Relaxed structures from a DFT study of the CsCl-type NiAl(110) / CsCl-type RhAl(110) junction

They can include metastable forms and reference structures, such as a clean host or a free molecule. Learned potentials proposed many of the starting structures, and made any amorphous part.

The stack (20 Al, 10 Ni and 10 Rh atoms), relaxed in r2SCAN under constraints:
40
Lattice="5.0596 0 0 1.6865 4.7702 0 0 0 32" pbc="T T F"
Ni 1.687 1.193 6.5
Al 4.216 1.193 6.5
Al 2.53 3.578 6.5
Ni 5.06 3.578 6.5
Ni 0 0 8.5
Al 2.53 0 8.5
Al 0.843 2.385 8.5
Ni 3.373 2.385 8.5
Ni 1.688 1.193 10.479
Al 4.218 1.193 10.494
Al 2.531 3.578 10.494
Ni 5.061 3.578 10.479
Ni 0.003 0.001 12.479
Al 2.534 0.001 12.498
Al 0.847 2.387 12.498
Ni 3.377 2.386 12.479
Ni 1.695 1.196 14.532
Al 4.224 1.196 14.462
Al 2.537 3.581 14.461
Ni 5.068 3.581 14.532
Al 2.54 0.004 16.541
Al 0.853 2.389 16.541
Rh 0.01 0.004 16.583
Rh 3.383 2.389 16.583
Rh 1.698 1.197 18.706
Al 4.228 1.197 18.707
Al 2.541 3.582 18.707
Rh 5.071 3.582 18.706
Rh 0.012 0.004 20.831
Al 2.542 0.004 20.849
Al 0.855 2.389 20.849
Rh 3.385 2.389 20.831
Rh 1.699 1.196 22.967
Al 4.229 1.196 22.967
Al 2.543 3.582 22.967
Rh 5.072 3.582 22.967
Rh 0.013 0.004 25.103
Al 2.543 0.004 25.103
Al 0.856 2.389 25.103
Rh 3.386 2.389 25.103

One of the parted halves (10 Al and 10 Rh atoms), relaxed in r2SCAN with the first 8 atoms held:
20
Lattice="5.0596 0 0 1.6865 4.7702 0 0 0 32" pbc="T T F"
Rh 1.699 1.196 22.967
Al 4.229 1.196 22.967
Al 2.543 3.582 22.967
Rh 5.072 3.582 22.967
Rh 0.013 0.004 25.103
Al 2.543 0.004 25.103
Al 0.856 2.389 25.103
Rh 3.386 2.389 25.103
Al 2.546 0.006 16.457
Al 0.863 2.393 16.457
Rh 0.017 0.008 16.665
Rh 3.392 2.39 16.665
Rh 1.702 1.199 18.742
Al 4.232 1.198 18.677
Al 2.545 3.583 18.676
Rh 5.075 3.583 18.743
Rh 0.014 0.004 20.846
Al 2.544 0.005 20.831
Al 0.857 2.39 20.83
Rh 3.387 2.39 20.846
